Relaxed point defects in CuGaTeS (Cc)

Each is one defect in a periodic cell, named by the atoms that it adds and removes. Nearby atoms may have rearranged, and its site needn't be the most stable one. Unless it was free, the lattice is the bulk crystal's, which may come from another functional.

One interstitial Ga atom (Cu12Ga13S12Te12, charge +2, atomic moments summing to 0.8 μB), loosely relaxed in r2SCAN:
49
Lattice="-3.9317 -8.0246 5.6159 3.9317 -8.0246 -5.6159 8.0978 -4.0123 5.6314" pbc="T T T"
Te 4.201 -8.903 -4.26
Ga 6.38 -8.879 -2.754
Ga 2.338 -4.899 -2.846
Cu 2.068 -9.183 -2.737
Te 6.13 -11.086 -1.414
Te 2.171 -7.053 -1.388
S 2.232 -11.052 -1.303
Ga 0.337 -11.146 0.05
Ga 8.34 -11.112 -0.037
Ga 4.391 -7.153 0.022
Cu 0.011 -6.814 -0.014
Ga 0.488 -3.153 -0.033
Cu 4.041 -10.807 0.054
S 0.262 -13.038 1.395
Te 4.18 -12.995 1.417
S 8.198 -12.986 1.39
Te 0.178 -8.952 1.415
S 4.265 -9.012 1.424
Te 8.204 -8.972 1.42
S 0.281 -5.039 1.374
Te 4.18 -4.955 1.405
Cu 2.041 -13.277 2.804
Cu 6.054 -9.366 2.77
Ga 2.39 -8.913 2.8
Cu 2.048 -5.23 2.798
Ga 6.383 -4.823 2.772
Cu 5.994 -17.272 2.856
Ga 6.339 -12.954 2.855
Ga -1.556 -4.929 2.877
Te 6.298 -7.116 4.116
Te 6.243 -15.125 4.248
S 2.298 -15.034 4.227
Te 2.221 -11.1 4.194
S 6.309 -11.076 4.227
S -1.655 -11.042 4.16
Te -1.771 -7.114 4.214
S 2.229 -7.034 4.183
Cu 8.112 -18.772 5.574
Cu 4.091 -14.834 5.626
Ga 4.426 -11.245 5.561
Cu 0.104 -10.818 5.606
Cu 3.984 -6.885 5.56
Ga 0.42 -7.167 5.651
Ga 6.03 -6.865 6.864
S 4.325 -13.05 7.029
S 0.321 -9.044 7.018
Te 4.22 -9.086 7.064
Cu 6.13 -13.274 8.411
S 2.365 -11.041 9.843

S in place of one Cu atom (Cu11Ga12S13Te12, charge +1), loosely relaxed in r2SCAN:
48
Lattice="-3.9317 -8.0246 5.6159 3.9317 -8.0246 -5.6159 8.0978 -4.0123 5.6314" pbc="T T T"
Te 4.136 -9.008 -4.297
Ga 6.257 -8.965 -2.809
Ga 2.299 -4.919 -2.749
Te 6.145 -11.129 -1.39
S 2.228 -10.986 -1.396
Te 2.146 -7.144 -1.441
S 0.103 -13.914 -0.069
Ga 8.387 -11.261 -0.062
Ga 0.344 -10.949 -0.047
Cu 4.019 -10.823 -0.003
Ga 4.335 -7.22 -0.009
Ga 0.293 -3.198 0.051
S 8.276 -13.094 1.376
Te 4.21 -12.981 1.422
S 4.248 -9.062 1.418
Te 8.274 -9.055 1.364
S 0.194 -5.056 1.448
Te 4.119 -5.041 1.365
Te 0.138 -8.815 1.492
S 0.51 -12.692 1.589
Cu 10.105 -13.298 2.735
Ga 6.331 -5.018 2.729
Cu 6.005 -17.337 2.776
Ga 6.444 -12.933 2.795
Cu 6.095 -9.293 2.767
Ga 2.407 -8.898 2.84
Cu 2.016 -5.256 2.822
Ga -1.684 -4.838 2.82
Cu 2.227 -13.264 2.988
S 2.289 -15.132 4.245
Te 6.245 -15.121 4.186
S -1.753 -11.078 4.242
S 6.311 -11.073 4.195
Te 6.221 -7.157 4.199
S 2.237 -7.036 4.241
Te 2.239 -11.058 4.291
Te -1.867 -7.082 4.293
Cu 4.132 -14.895 5.6
Ga 4.486 -11.186 5.643
Cu 0.048 -10.849 5.631
Cu 8.108 -10.774 5.583
Cu 4.077 -6.854 5.589
Ga 0.45 -7.182 5.724
S 4.313 -13.087 6.997
S 0.276 -9.064 7.038
Te 4.241 -9.001 7.042
Cu 6.071 -13.324 8.449
S 2.244 -11.183 9.645

S in place of one Ga atom (Cu12Ga11S13Te12, charge +1), loosely relaxed in r2SCAN:
48
Lattice="-3.9317 -8.0246 5.6159 3.9317 -8.0246 -5.6159 8.0978 -4.0123 5.6314" pbc="T T T"
Te 4.106 -8.88 -4.157
Ga 6.335 -8.862 -2.804
S 2.116 -5.12 -2.727
Te 6.179 -11.065 -1.41
S 2.252 -11.018 -1.428
Te 1.988 -7.186 -1.375
Ga 8.386 -11.27 -0.021
Ga 0.432 -11.241 0.004
Cu 4.045 -10.793 -0.024
Ga 4.351 -7.096 -0.013
Ga 0.34 -3.034 0.045
S 0.497 -13.147 1.226
S 8.241 -13.095 1.405
Te 4.225 -12.947 1.413
Te 0.197 -9.006 1.386
S 4.243 -8.985 1.373
S 0.248 -4.97 1.386
Te 4.159 -4.917 1.382
Te 8.168 -9.08 1.454
Cu 6.076 -17.277 2.842
Cu 10.047 -13.292 2.776
Cu 2.089 -13.242 2.795
Cu 6.01 -9.251 2.815
Ga 2.392 -8.879 2.813
Cu 2.035 -5.229 2.792
Ga -1.605 -4.852 2.781
Ga 6.378 -4.92 2.793
Ga 6.397 -12.952 2.85
Te 2.188 -11.069 4.22
S 6.253 -11.056 4.226
Te 6.242 -7.082 4.225
Te -1.734 -7.047 4.165
S 2.29 -7.007 4.203
Te 6.277 -15.135 4.275
S 2.316 -15.044 4.255
S -1.768 -10.747 4.379
Cu 8.134 -18.867 5.526
Ga 4.389 -11.169 5.63
Ga 0.444 -7.12 5.618
Cu 4.086 -6.851 5.599
Cu 4.13 -14.881 5.67
Cu 8.007 -10.815 5.681
Cu 0.044 -10.69 5.652
S 4.32 -13.04 7.029
Te 4.265 -8.985 7.04
S 0.359 -8.949 7.066
Cu 6.123 -13.201 8.436
S 2.365 -11.076 9.812

Te in place of one Cu atom (Cu11Ga12S12Te13, charge +1), loosely relaxed in r2SCAN:
48
Lattice="-3.9317 -8.0246 5.6159 3.9317 -8.0246 -5.6159 8.0978 -4.0123 5.6314" pbc="T T T"
Te 4.126 -9.099 -4.241
Ga 6.271 -8.961 -2.805
Ga 2.348 -4.879 -2.697
Te 2.138 -7.139 -1.455
Te 6.11 -11.131 -1.4
S 2.207 -10.994 -1.388
Ga 8.326 -11.246 -0.04
Ga 0.319 -11.053 -0.023
Cu 3.994 -10.813 -0.003
Ga 4.314 -7.242 -0.021
Ga 0.32 -3.236 0.058
Te 4.142 -5.06 1.349
S 8.274 -13.085 1.366
Te 4.189 -12.97 1.414
S 4.253 -9.064 1.423
Te 8.325 -9.023 1.371
S 0.225 -5.087 1.443
Te 0.167 -8.859 1.45
S 0.489 -12.588 1.832
Cu 6.006 -17.219 2.74
Ga 6.377 -5.079 2.67
Cu 10.076 -13.304 2.758
Ga 6.424 -12.872 2.77
Cu 6.115 -9.269 2.75
Ga 2.4 -8.914 2.836
Cu 2.046 -5.263 2.816
Ga -1.633 -4.829 2.821
Cu 2.293 -13.269 3.07
Te 6.217 -15.047 4.153
S 6.327 -11.034 4.191
Te 6.238 -7.155 4.203
Te -1.809 -7.113 4.21
S 2.248 -7.042 4.237
S 2.285 -15.159 4.264
S -1.757 -11.054 4.279
Te 2.286 -11.043 4.339
Te 7.896 -18.041 5.487
Cu 4.123 -14.885 5.59
Cu 0.068 -10.851 5.632
Cu 8.118 -10.802 5.588
Cu 4.085 -6.854 5.585
Ga 4.518 -11.166 5.655
Ga 0.446 -7.168 5.702
S 4.362 -13.092 6.987
S 0.263 -9.047 7.014
Te 4.283 -8.986 7.052
Cu 6.12 -13.34 8.44
S 2.11 -11.167 9.517

Te in place of one Cu atom (Cu11Ga12S12Te13, charge +2, atomic moments summing to 0.7 μB), loosely relaxed in r2SCAN:
48
Lattice="-3.9317 -8.0246 5.6159 3.9317 -8.0246 -5.6159 8.0978 -4.0123 5.6314" pbc="T T T"
Te 4.119 -9.027 -4.214
Ga 6.311 -8.906 -2.791
Ga 2.347 -4.874 -2.72
Te 6.07 -11.11 -1.419
S 2.205 -10.991 -1.377
Te 2.139 -7.12 -1.448
Ga 8.259 -11.261 -0.032
Ga 0.349 -10.96 0.037
Cu 3.983 -10.818 0.017
Ga 4.316 -7.242 -0.019
Cu 0.024 -6.721 -0.028
Ga 0.317 -3.177 -0.015
Te 4.128 -5.051 1.333
S 8.264 -13.104 1.369
Te 4.211 -12.973 1.433
S 4.267 -9.064 1.43
Te 8.303 -9.043 1.379
S 0.234 -4.996 1.431
Te 0.187 -8.802 1.475
S 0.472 -12.639 1.731
Ga 6.364 -5.135 2.63
Cu 6.033 -17.266 2.795
Cu 10.076 -13.286 2.765
Ga 6.438 -12.921 2.792
Cu 6.114 -9.334 2.768
Cu 2.045 -5.252 2.815
Ga -1.641 -4.808 2.798
Ga 2.432 -8.892 2.853
Cu 2.259 -13.242 3.029
S 5.97 -3.218 3.897
Te 6.258 -15.1 4.218
S 6.338 -11.082 4.216
Te 6.229 -7.19 4.186
Te -1.765 -7.113 4.174
S 2.267 -7.017 4.24
S 2.291 -15.117 4.266
S -1.73 -11.043 4.259
Te 2.272 -11.035 4.324
Te 7.823 -18.2 5.442
Cu 4.127 -14.908 5.607
Cu 0.072 -10.829 5.643
Cu 4.093 -6.869 5.595
Ga 4.506 -11.186 5.65
Ga 0.469 -7.157 5.711
S 4.365 -13.107 6.984
S 0.292 -9.036 7.034
Te 4.275 -9.002 7.05
Cu 6.127 -13.333 8.429

Te in place of one Ga atom (Cu12Ga11S12Te13, charge +1), loosely relaxed in r2SCAN:
48
Lattice="-3.9317 -8.0246 5.6159 3.9317 -8.0246 -5.6159 8.0978 -4.0123 5.6314" pbc="T T T"
Te 4.079 -8.876 -4.125
Ga 6.33 -8.87 -2.799
S 2.268 -11.002 -1.471
Te 6.179 -11.062 -1.39
Te 2.037 -7.089 -1.305
Ga 0.443 -11.22 -0.094
Ga 8.389 -11.237 0.001
Cu 4.025 -10.818 -0.018
Ga 4.346 -7.146 0.032
Ga 0.2 -3.056 0.155
S 0.58 -13.223 1.042
S 8.252 -13.069 1.424
Te 4.22 -12.967 1.414
Te 0.203 -9.052 1.368
S 4.249 -9.032 1.406
Te 8.133 -9.025 1.409
S 0.222 -4.992 1.427
Te 4.157 -4.941 1.406
Cu 6.064 -17.276 2.832
Cu 2.062 -13.256 2.781
Cu 10.028 -13.184 2.849
Ga 6.4 -12.946 2.844
Te -1.314 -12.656 2.804
Cu 6.017 -9.279 2.842
Ga 2.395 -8.894 2.827
Cu 2.029 -5.226 2.815
Ga -1.637 -4.875 2.796
Ga 6.37 -4.92 2.802
Te -1.684 -7.105 4.105
S 2.261 -15.032 4.226
Te 2.172 -11.088 4.22
S 6.244 -11.076 4.247
Te 6.202 -7.085 4.235
S 2.289 -7.02 4.21
Te 6.254 -15.132 4.257
S -1.867 -10.731 4.515
Cu 8.162 -19.027 5.408
Cu 4.066 -14.889 5.636
Ga 4.381 -11.189 5.643
Ga 0.44 -7.134 5.622
Cu 4.071 -6.823 5.624
Cu 7.996 -10.825 5.685
Cu 0.062 -10.736 5.678
S 4.301 -13.07 7.021
Te 4.25 -8.985 7.034
S 0.34 -8.963 7.068
Cu 6.115 -13.289 8.388
S 2.348 -11.074 9.799

Cu in place of one S atom (Cu13Ga12S11Te12, charge +1), relaxed in r2SCAN:
48
Lattice="-3.9317 -8.0246 5.6159 3.9317 -8.0246 -5.6159 8.0978 -4.0123 5.6314" pbc="T T T"
Te 4.077 -8.935 -4.2
Ga 2.531 -4.902 -2.88
Ga 6.295 -8.907 -2.794
Te 6.129 -11.088 -1.401
S 2.183 -10.971 -1.442
Te 2.115 -7.057 -1.372
Ga 0.349 -3.129 -0.062
Ga 0.35 -11.325 0.014
Ga 8.324 -11.119 0.027
Cu 3.97 -10.782 -0.047
Ga 4.29 -7.176 0.049
Te 0.181 -9.025 1.348
Cu 0.59 -13.267 1.412
Te 4.156 -12.954 1.388
S 8.216 -13.014 1.393
S 4.241 -9.047 1.424
S 0.237 -4.972 1.396
Te 4.156 -4.955 1.399
Te 8.282 -8.969 1.477
Cu 6.028 -17.234 2.788
Cu 10.012 -13.177 2.819
Ga 6.387 -12.901 2.836
Cu 6.055 -9.225 2.811
Ga 2.355 -8.883 2.79
Cu 2.029 -5.235 2.809
Ga 6.369 -4.87 2.777
Ga -1.633 -4.792 2.769
Cu 2.411 -13.28 3.158
Te 6.217 -15.105 4.219
S -1.717 -11.022 4.18
S 6.283 -11.021 4.215
Te -1.766 -7.018 4.164
S 2.254 -7.023 4.213
Te 6.216 -7.044 4.205
S 2.27 -15.145 4.318
Te 2.177 -11.037 4.263
Cu 8.091 -19.066 5.399
Ga 4.431 -11.142 5.63
Cu 0.006 -10.78 5.636
Ga 0.407 -7.153 5.624
Cu 4.071 -6.784 5.599
Cu 4.108 -14.858 5.656
Cu 8.057 -10.801 5.659
S 4.32 -13.013 7.017
S 0.28 -9.005 7.032
Te 4.25 -8.946 7.018
Cu 6.139 -13.264 8.398
S 2.292 -11.013 9.794

Cu in place of one S atom (Cu13Ga12S11Te12, charge -1), loosely relaxed in r2SCAN:
48
Lattice="-3.9317 -8.0246 5.6159 3.9317 -8.0246 -5.6159 8.0978 -4.0123 5.6314" pbc="T T T"
Te 4.083 -8.74 -4.302
Ga 6.222 -8.876 -2.788
Ga 2.865 -4.947 -2.664
S 2.263 -10.93 -1.626
Te 6.102 -11.08 -1.394
Te 2.085 -7.124 -1.305
S 6.214 -7.188 -1.177
Ga 0.441 -11.641 -0.244
Ga 8.324 -11.049 0.021
Cu 3.924 -10.789 -0.032
Ga 0.339 -3.031 -0.013
Ga 4.252 -7.254 0.084
S 8.138 -12.984 1.341
Te 0.182 -9.237 1.273
S 0.265 -4.976 1.322
Te 3.964 -12.967 1.42
Te 4.154 -4.99 1.42
Cu 0.738 -13.158 1.474
S 4.239 -9.087 1.497
Te 8.432 -8.997 1.57
Cu 9.993 -13.113 2.678
Ga -1.549 -4.795 2.721
Cu 5.985 -17.199 2.776
Ga 6.292 -12.885 2.801
Cu 6.137 -9.212 2.814
Ga 2.279 -8.93 2.771
Cu 2.008 -5.23 2.812
Ga 6.366 -4.858 2.794
Cu 2.29 -13.311 3.322
Te -1.72 -7.08 3.995
Te 6.192 -15.058 4.186
S -1.754 -11.006 4.248
S 6.255 -11.027 4.232
S 2.205 -7.041 4.205
Te 6.207 -7.029 4.223
Te 2.183 -11.019 4.351
Cu 8.172 -18.667 5.304
Ga 0.328 -7.14 5.596
Cu 4.027 -6.785 5.577
Cu 4.147 -14.917 5.742
Ga 4.432 -11.117 5.671
Cu 8.042 -10.905 5.696
Cu -0.021 -10.788 5.684
S 4.312 -13.019 7.029
S 0.227 -8.978 7.041
Te 4.264 -8.919 7.045
Cu 6.169 -13.346 8.345
S 2.305 -10.986 9.774

Cu in place of one S atom (Cu13Ga12S11Te12, charge -3), loosely relaxed in r2SCAN:
48
Lattice="-3.9317 -8.0246 5.6159 3.9317 -8.0246 -5.6159 8.0978 -4.0123 5.6314" pbc="T T T"
Te 4.078 -8.851 -4.232
Cu 1.958 -9.255 -2.788
Ga 6.271 -8.828 -2.789
Te 2.117 -7.017 -1.494
S 2.166 -11.061 -1.436
Te 6.076 -11.022 -1.378
Cu 3.89 -10.815 0.032
Ga 4.213 -7.202 -0.011
Ga 0.386 -3.045 -0.025
Ga 8.301 -11.089 0.055
Ga 0.487 -12.714 0.257
Te 0.177 -9.03 1.293
S 0.259 -4.965 1.341
S 8.274 -13.004 1.402
Te 4.136 -4.96 1.362
Te 4.145 -12.921 1.535
S 4.154 -9.016 1.463
Te 8.178 -8.981 1.512
Cu 0.964 -11.334 2.03
Ga -1.031 -12.908 2.462
Cu 5.993 -9.308 2.782
Ga 2.244 -8.726 2.822
Cu 2.024 -5.144 2.814
Ga 6.327 -4.926 2.77
Ga -1.541 -4.763 2.796
Cu 6.031 -17.131 2.889
Cu 1.914 -13.278 2.875
Ga 6.414 -13.042 2.882
Te -1.703 -7.059 4.097
S 6.269 -11.061 4.232
S -1.761 -11.009 4.229
Te 6.226 -7.095 4.216
S 2.212 -15.024 4.265
Te 2.224 -10.915 4.33
S 2.258 -6.884 4.3
Te 6.38 -15.107 4.438
Cu 8.06 -18.947 5.336
Cu 4.096 -14.917 5.594
Cu 8.099 -10.76 5.563
Cu -0.011 -10.705 5.64
Cu 4.102 -6.78 5.632
Ga 4.48 -11.143 5.703
Ga 0.374 -7.048 5.688
S 4.293 -13.072 7.027
S 0.295 -8.943 7.075
Te 4.285 -8.933 7.092
Cu 6.155 -13.28 8.384
S 2.229 -11.073 9.731

Cu in place of one S atom (Cu13Ga12S11Te12, charge -2, atomic moments summing to 0.7 μB), loosely relaxed in r2SCAN:
48
Lattice="-3.9317 -8.0246 5.6159 3.9317 -8.0246 -5.6159 8.0978 -4.0123 5.6314" pbc="T T T"
Te 4.136 -8.717 -4.349
Ga 6.213 -8.878 -2.751
Ga 2.99 -4.99 -2.729
S 2.235 -10.94 -1.62
Te 6.079 -11.077 -1.326
Te 2.12 -7.129 -1.316
S 6.211 -7.204 -1.114
Ga 0.312 -11.698 -0.35
Ga 8.369 -11.079 0.019
Cu 3.865 -10.811 0.013
Ga 0.384 -3.03 -0.026
Ga 4.245 -7.296 0.123
Cu 0.006 -6.885 0.108
S 8.309 -13.016 1.263
Te 0.208 -9.278 1.26
S 0.294 -4.951 1.347
Cu 0.867 -13.147 1.365
Te 3.637 -12.991 1.442
Te 4.135 -5.014 1.45
S 4.227 -9.116 1.551
Te 8.468 -9.03 1.573
Ga 6.276 -12.703 2.617
Cu 10.098 -13.129 2.66
Ga -1.548 -4.79 2.716
Cu 5.982 -17.12 2.789
Cu 6.16 -9.283 2.81
Ga 2.255 -8.96 2.825
Ga 6.364 -4.867 2.8
Cu 2 -5.221 2.875
Cu 1.992 -13.32 3.417
Te -1.728 -7.11 3.928
Te 6.152 -14.932 4.108
S -1.703 -11.049 4.233
Te 6.255 -7.059 4.197
S 2.167 -7.048 4.249
S 6.29 -10.987 4.348
Te 2.214 -11.023 4.432
Cu 8.161 -18.534 5.193
Cu 4.062 -6.795 5.519
Ga 0.243 -7.11 5.624
Ga 4.475 -11.103 5.731
Cu -0.019 -10.786 5.72
Cu 4.188 -14.941 5.759
S 4.305 -13.035 7.048
Te 4.263 -8.881 7.048
S 0.21 -8.968 7.06
Cu 6.19 -13.404 8.32
S 2.293 -10.962 9.72

Cu in place of one Te atom (Cu13Ga12S12Te11, charge +1), relaxed in r2SCAN:
48
Lattice="-3.9317 -8.0246 5.6159 3.9317 -8.0246 -5.6159 8.0978 -4.0123 5.6314" pbc="T T T"
Te 4.102 -8.922 -4.158
Ga 6.351 -8.89 -2.794
Ga 2.307 -5.087 -2.624
Te 6.175 -11.086 -1.394
S 2.224 -11.049 -1.355
Cu 2.079 -7.185 -1.399
Ga 4.174 -7.137 -0.149
Cu 0 -14.796 0.017
Ga 0.322 -11.203 0.036
Ga 8.391 -11.14 -0.004
Cu 4.041 -10.837 0.028
Ga 0.343 -3.083 -0.022
Te 0.28 -8.923 1.325
Te 4.196 -12.99 1.423
S 4.243 -8.993 1.351
S 0.287 -4.983 1.362
Te 4.165 -4.978 1.368
S 0.208 -13.043 1.484
S 8.29 -12.99 1.46
Te 8.251 -8.99 1.456
Cu 6.058 -9.197 2.741
Cu 6.052 -17.273 2.807
Cu 10.05 -13.417 2.783
Cu 2.052 -13.274 2.828
Ga 6.398 -12.913 2.818
Cu -1.895 -9.236 2.782
Ga 2.453 -8.872 2.817
Cu 2.059 -5.231 2.812
Ga -1.594 -4.9 2.793
Ga 6.4 -4.877 2.766
S 2.26 -15.066 4.233
Te 6.233 -15.102 4.233
S -1.717 -11.055 4.193
Te 2.247 -11.068 4.211
S 6.313 -10.999 4.16
Te -1.772 -7.077 4.224
S 2.318 -7.006 4.229
Te 6.237 -7.048 4.198
Cu 4.065 -14.816 5.622
Ga 4.452 -11.142 5.623
Cu 0.074 -10.827 5.607
Cu 8 -10.79 5.637
Ga 0.449 -7.148 5.623
Cu 4.128 -6.766 5.646
S 4.368 -13.028 7.018
S 0.325 -9.027 7.007
Te 4.285 -8.955 7.039
S 2.379 -11.043 9.817

Cu in place of one Te atom (Cu13Ga12S12Te11, charge -1), loosely relaxed in r2SCAN:
48
Lattice="-3.9317 -8.0246 5.6159 3.9317 -8.0246 -5.6159 8.0978 -4.0123 5.6314" pbc="T T T"
Te 4.09 -8.851 -4.074
Ga 6.392 -8.892 -2.764
Ga 1.751 -5.348 -2.131
Te 6.188 -11.124 -1.404
S 2.245 -11.097 -1.301
Cu 2.006 -7.411 -0.969
Ga 4.208 -7.469 -0.283
Cu 0.021 -14.756 0.03
Ga 8.392 -11.141 0.019
Ga 0.352 -2.957 0.047
Ga 0.349 -11.261 0.137
Cu 4.08 -10.855 0.07
Te 0.413 -8.788 1.148
Te 4.198 -5.113 1.271
Te 4.202 -13.056 1.441
Te 8.237 -8.977 1.415
S 0.277 -4.903 1.394
S 0.113 -13.039 1.545
S 8.29 -12.994 1.491
S 4.389 -9.111 1.509
Cu -1.884 -9.225 2.729
Ga 6.332 -4.907 2.746
Cu 6.056 -17.293 2.821
Cu 10.04 -13.46 2.849
Cu 1.988 -13.327 2.785
Ga 2.494 -8.902 2.774
Cu 2.122 -5.249 2.77
Ga -1.589 -4.886 2.817
Ga 6.394 -12.95 2.857
Cu 6.181 -9.261 2.881
S 2.369 -15.084 4.236
S -1.794 -11.057 4.194
Te 2.167 -11.084 4.18
S 6.231 -11.078 4.241
Te -1.751 -7.107 4.203
S 2.329 -7.028 4.218
Te 6.254 -7.046 4.247
Te 6.284 -15.133 4.259
Cu 8.076 -10.411 5.354
Cu 4.149 -14.825 5.643
Ga 4.353 -11.162 5.613
Cu 0.002 -10.897 5.612
Ga 0.466 -7.198 5.614
Cu 4.124 -6.77 5.656
S 4.34 -13.017 7.023
S 0.331 -9.086 6.999
Te 4.285 -8.969 7.041
S 2.383 -11.075 9.826

Cu in place of one Te atom (Cu13Ga12S12Te11, charge -3), loosely relaxed in r2SCAN:
48
Lattice="-3.9317 -8.0246 5.6159 3.9317 -8.0246 -5.6159 8.0978 -4.0123 5.6314" pbc="T T T"
Te 4.101 -8.888 -4.18
Ga 6.342 -8.836 -2.784
Ga 1.6 -5.672 -1.969
Te 6.122 -11.082 -1.452
S 2.151 -3.273 -1.406
Cu 2.207 -7.825 -1.198
S 2.179 -10.138 -0.997
Ga 4.222 -7.243 -0.228
Cu 0.026 -14.705 -0.03
Ga 8.333 -11.133 -0.026
Cu 4.1 -10.686 0.107
Ga 0.419 -3.121 0.062
Ga 0.367 -11.016 0.16
S 0.442 -5.115 1.176
S 8.182 -13.06 1.324
Te 4.156 -12.982 1.331
S 0.222 -12.929 1.362
Te 8.266 -9.015 1.436
Te 4.265 -5.042 1.384
Te 0.127 -8.802 1.525
S 4.364 -8.966 1.599
Cu 9.978 -13.524 2.543
Cu 1.997 -13.266 2.732
Cu 6.076 -17.3 2.76
Ga 6.334 -12.958 2.772
Ga 2.426 -8.888 2.813
Cu 2.099 -5.262 2.759
Ga 6.405 -4.922 2.824
Cu -1.993 -9.398 2.912
Cu 6.189 -9.282 2.898
Ga -1.261 -4.551 2.985
Te 6.313 -15.116 4.214
S 2.403 -15.015 4.193
Te 2.184 -11.102 4.198
S 6.245 -11.136 4.219
Te -1.82 -7.133 4.174
S 2.266 -7.028 4.237
Te 6.282 -7.078 4.288
Cu 8.213 -10.828 5.369
Cu 4.172 -14.856 5.624
Cu 0.008 -10.899 5.622
Ga 0.333 -7.203 5.565
Cu 4.072 -6.932 5.632
Ga 4.374 -11.164 5.658
S 4.35 -13.075 7.048
S 0.302 -9.06 7.007
Te 4.358 -9.038 7.088
S 2.363 -11.055 9.833

Cu in place of one Te atom (Cu13Ga12S12Te11, charge -2, atomic moments summing to 0.6 μB), loosely relaxed in r2SCAN:
48
Lattice="-3.9317 -8.0246 5.6159 3.9317 -8.0246 -5.6159 8.0978 -4.0123 5.6314" pbc="T T T"
Te 4.072 -8.832 -4.062
Ga 6.369 -8.876 -2.752
Ga 1.851 -5.435 -2.154
Te 6.193 -11.127 -1.411
S 2.261 -11.11 -1.321
Cu 1.991 -7.483 -0.977
Ga 4.171 -7.466 -0.261
Cu 0.023 -14.74 0.039
Ga 8.38 -11.104 0.042
Ga 0.383 -2.952 0.038
Cu 4.092 -10.866 0.063
Ga 0.398 -11.245 0.173
Te 0.379 -8.737 1.148
Te 4.203 -5.11 1.28
Te 4.195 -13.062 1.44
Te 8.225 -8.957 1.449
S 0.284 -4.919 1.359
S 8.279 -12.997 1.474
S 4.38 -9.129 1.525
S 0.098 -13.035 1.56
Cu -1.861 -9.245 2.73
Cu 6.055 -17.283 2.822
Cu 1.979 -13.338 2.788
Ga 2.464 -8.906 2.75
Cu 2.115 -5.258 2.76
Ga -1.562 -4.866 2.798
Ga 6.334 -4.882 2.758
Cu 10.032 -13.452 2.853
Ga 6.394 -12.953 2.859
Cu 6.171 -9.261 2.894
S -1.779 -11.087 4.181
Te 2.149 -11.09 4.171
S 6.229 -11.083 4.245
Te -1.765 -7.1 4.196
S 2.323 -7.035 4.216
Te 6.26 -7.037 4.241
S 2.356 -15.079 4.251
Te 6.299 -15.122 4.269
Cu 8.106 -10.405 5.303
Cu 4.149 -14.822 5.643
Ga 4.345 -11.167 5.605
Cu -0.002 -10.89 5.619
Ga 0.453 -7.197 5.607
Cu 4.123 -6.772 5.643
S 4.348 -13.013 7.028
S 0.317 -9.075 7.009
Te 4.286 -8.976 7.037
S 2.378 -11.051 9.85

Cu in place of one Te atom (Cu13Ga12S12Te11, charge -4, atomic moments summing to 0.6 μB), loosely relaxed in r2SCAN:
48
Lattice="-3.9317 -8.0246 5.6159 3.9317 -8.0246 -5.6159 8.0978 -4.0123 5.6314" pbc="T T T"
Te 4.063 -8.848 -4.158
Ga 6.3 -8.811 -2.777
Ga 1.771 -5.757 -2.091
Te 6.11 -11.068 -1.452
S 2.198 -3.353 -1.44
Cu 2.19 -7.854 -1.172
S 2.215 -10.143 -1.072
Ga 4.167 -7.242 -0.18
Cu 0.026 -14.704 -0.029
Ga 8.316 -11.101 -0.035
Ga 0.416 -10.987 0.117
Cu 4.099 -10.67 0.112
Ga 0.503 -3.102 0.082
S 0.391 -5.087 1.229
Te 4.135 -12.982 1.316
S 8.139 -13.041 1.296
S 0.235 -12.895 1.316
Te 8.236 -9.004 1.443
Te 4.259 -5.027 1.414
Te 0.139 -8.781 1.481
S 4.369 -8.987 1.639
Cu 9.931 -13.432 2.52
Cu 1.981 -13.269 2.726
Cu 6.064 -17.29 2.758
Ga 6.313 -12.941 2.772
Ga 2.411 -8.898 2.808
Cu 2.077 -5.279 2.771
Ga 6.406 -4.92 2.84
Cu -1.964 -9.496 2.875
Cu 6.19 -9.271 2.944
Ga -1.277 -4.625 3.091
Te 6.316 -15.099 4.206
S 2.38 -15.001 4.206
Te 2.176 -11.104 4.204
S 6.268 -11.139 4.244
Te -1.85 -7.265 4.175
S 2.257 -7.043 4.248
Te 6.311 -7.058 4.323
Cu 8.301 -10.754 5.329
Cu 4.168 -14.855 5.618
Ga 4.382 -11.165 5.645
Cu 0.001 -10.892 5.631
Ga 0.307 -7.216 5.556
Cu 4.08 -6.936 5.63
S 4.35 -13.076 7.046
S 0.282 -9.054 7.023
Te 4.359 -9.046 7.095
S 2.359 -11.035 9.84

Cu in place of one Ga atom (Cu13Ga11S12Te12, charge -2), loosely relaxed in r2SCAN:
48
Lattice="-3.9317 -8.0246 5.6159 3.9317 -8.0246 -5.6159 8.0978 -4.0123 5.6314" pbc="T T T"
Te 4.093 -8.956 -4.201
Cu 1.943 -9.192 -2.771
Ga 6.295 -8.874 -2.801
Cu 2.402 -4.783 -2.816
Te 2.155 -6.998 -1.466
Te 6.152 -11.092 -1.418
S 2.21 -11.028 -1.424
Ga 0.383 -11.232 0.04
Ga 8.348 -11.085 0.049
Cu 4.011 -10.824 -0.008
Ga 4.256 -7.204 -0.041
Cu 0.054 -6.828 -0.023
Ga 0.429 -3.106 -0.021
S 0.232 -13.041 1.384
Te 4.195 -12.983 1.43
S 8.258 -13.031 1.395
Te 0.168 -8.993 1.406
S 4.237 -9.047 1.428
S 0.241 -5.008 1.381
Te 4.189 -4.983 1.392
Te 8.255 -8.974 1.483
Cu 6.065 -17.258 2.835
Cu 2.002 -13.267 2.79
Ga 6.421 -12.912 2.825
Cu 6.077 -9.28 2.78
Ga 2.366 -8.909 2.804
Cu 2.042 -5.244 2.794
Ga -1.592 -4.868 2.806
Ga 6.369 -4.901 2.822
S 2.256 -15.05 4.226
Te 2.208 -11.09 4.231
S -1.708 -11.038 4.227
S 6.296 -11.044 4.24
Te -1.768 -7.07 4.187
Te 6.26 -7.096 4.227
S 2.281 -7.031 4.219
Te 6.241 -15.088 4.254
Cu 8.111 -18.823 5.6
Ga 4.427 -11.185 5.631
Cu 0.051 -10.774 5.639
Ga 0.414 -7.143 5.624
Cu 4.104 -6.804 5.605
Cu 4.055 -14.893 5.65
S 4.313 -13.053 7.035
Te 4.278 -8.978 7.036
S 0.324 -8.997 7.05
Cu 6.113 -13.3 8.448
S 2.352 -11.05 9.834
